Relaxed structures: R-3m NaHF2(01-12) on Pca21 ZrO2(100)

3 cells of NaHF2(01-12) on 2 of ZrO2(100), with [01-1-1] along [010]; the film is strained by +1.9% and +0.9% in the plane and −1.0% along its normal. The learned potential PET-MAD placed the film on the substrate, for up to three pairs of terminations. DFT then relaxed up to 6 Å on each side of the interface, with the rest of the substrate held and the rest of the film rigid, and the same atoms of each slab alone.

The interface (42 F, 21 H, 21 Na, 56 O and 28 Zr atoms), relaxed in r2SCAN+rVV10:
168
Lattice="5.0641 0 0 0 10.1708 0 0 0 50.4" pbc="T T F"
O 0.026 3.837 7.159
O 0.026 8.922 7.159
O 2.509 1.144 7.341
O 2.509 6.23 7.341
Zr 1.216 2.555 8.109
Zr 1.216 7.64 8.109
Zr 3.831 5.036 8.265
Zr 3.831 10.122 8.265
O 2.74 3.485 8.964
O 2.74 8.57 8.964
O 0.097 1.267 9.22
O 0.097 6.352 9.22
O 0.111 3.8 9.757
O 0.111 8.885 9.757
O 2.765 0.863 10.086
O 2.765 5.948 10.086
Zr 3.851 2.543 10.705
Zr 3.851 7.628 10.705
Zr 1.19 5.065 10.993
Zr 1.19 10.15 10.993
O 2.205 3.311 11.588
O 2.205 8.397 11.588
O 4.886 1.264 12.007
O 4.886 6.349 12.007
O 4.88 3.803 12.328
O 4.88 8.888 12.328
O 2.175 0.709 12.799
O 2.175 5.795 12.799
Zr 1.179 2.551 13.335
Zr 1.179 7.636 13.335
Zr 3.885 0.008 13.66
Zr 3.885 5.094 13.66
O 2.889 3.252 14.196
O 2.889 8.337 14.196
O 0.195 1.271 14.723
O 0.195 6.357 14.723
O 0.195 3.814 14.908
O 0.195 8.9 14.908
O 2.889 0.709 15.435
O 2.889 5.795 15.435
Zr 3.885 2.551 15.971
Zr 3.885 7.636 15.971
Zr 1.179 0.008 16.296
Zr 1.179 5.094 16.296
O 2.175 3.252 16.832
O 2.175 8.337 16.832
O 4.869 1.271 17.359
O 4.869 6.357 17.359
O 4.869 3.814 17.544
O 4.869 8.9 17.544
O 2.175 0.709 18.071
O 2.175 5.795 18.071
Zr 1.179 2.551 18.607
Zr 1.179 7.636 18.607
Zr 3.885 0.008 18.932
Zr 3.885 5.094 18.932
O 2.889 3.252 19.468
O 2.889 8.337 19.468
O 0.189 1.264 19.943
O 0.178 6.357 19.956
O 0.167 8.903 20.227
O 0.188 3.812 20.258
O 2.872 0.746 20.683
O 2.853 5.849 20.686
Zr 3.896 2.507 21.27
Zr 3.842 7.633 21.273
Zr 1.216 10.142 21.549
Zr 1.206 5.113 21.571
O 2.152 8.379 22.123
O 2.333 3.433 22.181
O 5.023 1.267 22.519
O 4.89 6.328 22.524
O 4.949 3.777 22.979
O 4.815 8.912 22.956
O 2.437 0.92 23.284
O 2.262 6.001 23.384
Zr 1.261 2.46 23.893
Zr 1.07 7.593 23.962
Zr 3.829 5.007 24.134
Zr 3.885 10.166 24.317
O 2.424 8.72 24.847
O 2.427 3.711 24.962
O 0.245 1.229 25.125
O 5.029 6.238 25.129
F 4.87 8.721 25.663
F 4.886 3.802 26.15
F 2.992 0.808 26.327
H 3.813 7.729 26.424
Na 1.43 5.329 26.669
H 3.895 3.792 26.841
Na 1.45 9.478 26.811
Na 1.374 2.318 27.006
H 4.058 0.844 27.079
F 3.28 7.362 27.146
F 3.073 3.873 27.533
F 4.777 0.784 27.808
F 1.527 5.768 29.003
F 1.72 9.2 29.078
F 1.672 2.265 29.284
H 0.511 5.771 29.502
Na 3.091 7.436 29.503
Na 3.262 0.666 29.618
H 0.651 9.145 29.563
H 0.609 2.331 29.696
Na 3.043 4.064 29.675
F 4.543 5.762 29.995
F 4.704 9.062 30.02
F 4.622 2.438 30.1
F 2.889 0.695 31.865
F 2.889 4.085 31.865
F 2.889 7.476 31.865
H 1.841 0.64 32.296
Na 4.372 2.334 32.295
H 1.841 4.031 32.296
Na 4.372 5.724 32.295
H 1.841 7.421 32.296
Na 4.372 9.114 32.295
F 0.791 0.58 32.727
F 0.791 3.97 32.727
F 0.791 7.36 32.727
F 4.047 2.39 34.517
F 4.047 5.78 34.517
F 4.047 9.171 34.517
Na 0.466 0.639 34.948
H 2.999 2.336 34.948
Na 0.466 4.029 34.948
H 2.999 5.726 34.948
Na 0.466 7.419 34.948
H 2.999 9.116 34.948
F 1.949 2.275 35.379
F 1.949 5.665 35.379
F 1.949 9.056 35.379
F 0.141 0.695 37.17
F 0.141 4.085 37.17
F 0.141 7.476 37.17
H 4.156 0.64 37.601
Na 1.624 2.334 37.6
H 4.156 4.031 37.601
Na 1.624 5.724 37.6
H 4.156 7.421 37.601
Na 1.624 9.114 37.6
F 3.107 0.58 38.032
F 3.107 3.97 38.032
F 3.107 7.36 38.032
F 1.414 2.303 39.869
F 1.414 5.694 39.869
F 1.414 9.084 39.869
H 0.34 2.302 40.239
H 0.34 5.692 40.239
H 0.34 9.082 40.239
Na 2.873 0.608 40.298
Na 2.873 3.998 40.298
Na 2.873 7.389 40.298
F 4.343 2.3 40.621
F 4.343 5.691 40.621
F 4.343 9.081 40.621
F 2.781 0.608 42.614
F 2.781 3.998 42.614
F 2.781 7.388 42.614
Na 4.258 2.303 42.873
Na 4.258 5.693 42.873
Na 4.258 9.084 42.873
H 1.647 0.608 42.954
H 1.647 3.998 42.954
H 1.647 7.389 42.954
F 0.594 0.608 43.233
F 0.594 3.998 43.233
F 0.594 7.388 43.233

The strained slab of R-3m NaHF2(01-12) alone (42 F, 21 H and 21 Na atoms), relaxed in r2SCAN+rVV10:
84
Lattice="5.0641 0 0 0 10.1708 0 0 0 30.24" pbc="T T F"
F 0.35 0.672 6.833
F 0.35 4.062 6.834
F 0.35 7.452 6.834
H 4.37 0.673 7.116
H 4.37 4.062 7.114
H 4.37 7.453 7.114
Na 1.757 2.367 7.204
Na 1.756 5.757 7.204
Na 1.756 9.147 7.204
F 3.222 0.672 7.458
F 3.222 4.062 7.458
F 3.222 7.452 7.458
F 1.666 2.369 9.448
F 1.666 5.759 9.448
F 1.666 9.149 9.448
Na 3.134 0.671 9.772
H 0.597 2.369 9.829
Na 3.134 4.062 9.772
H 0.597 5.759 9.829
Na 3.134 7.452 9.772
H 0.596 9.149 9.827
F 4.589 2.365 10.195
F 4.589 5.756 10.195
F 4.59 9.146 10.195
F 2.909 0.697 12.037
F 2.909 4.087 12.037
F 2.909 7.478 12.037
H 1.861 0.642 12.468
Na 4.392 2.336 12.467
H 1.861 4.032 12.468
Na 4.392 5.726 12.467
H 1.861 7.423 12.468
Na 4.392 9.116 12.467
F 0.811 0.582 12.899
F 0.811 3.972 12.899
F 0.811 7.362 12.899
F 4.067 2.392 14.69
F 4.067 5.782 14.69
F 4.067 9.173 14.69
Na 0.486 0.64 15.12
H 3.018 2.337 15.12
Na 0.486 4.031 15.12
H 3.018 5.728 15.12
Na 0.486 7.421 15.12
H 3.018 9.118 15.12
F 1.969 2.277 15.551
F 1.969 5.667 15.551
F 1.969 9.057 15.551
F 0.161 0.697 17.342
F 0.161 4.087 17.342
F 0.161 7.478 17.342
H 4.176 0.642 17.773
Na 1.644 2.336 17.772
H 4.176 4.032 17.773
Na 1.644 5.726 17.772
H 4.176 7.423 17.773
Na 1.644 9.116 17.772
F 3.127 0.582 18.204
F 3.127 3.972 18.204
F 3.127 7.362 18.204
F 1.434 2.305 20.041
F 1.434 5.696 20.041
F 1.434 9.086 20.041
H 0.36 2.304 20.411
H 0.36 5.694 20.411
H 0.36 9.084 20.411
Na 2.893 0.61 20.47
Na 2.893 4 20.47
Na 2.893 7.39 20.47
F 4.363 2.302 20.793
F 4.363 5.692 20.793
F 4.363 9.083 20.793
F 2.801 0.61 22.786
F 2.801 4 22.786
F 2.801 7.39 22.786
Na 4.278 2.305 23.045
Na 4.278 5.695 23.045
Na 4.278 9.085 23.045
H 1.667 0.61 23.126
H 1.667 4 23.126
H 1.667 7.391 23.126
F 0.614 0.61 23.405
F 0.614 4 23.405
F 0.614 7.39 23.405
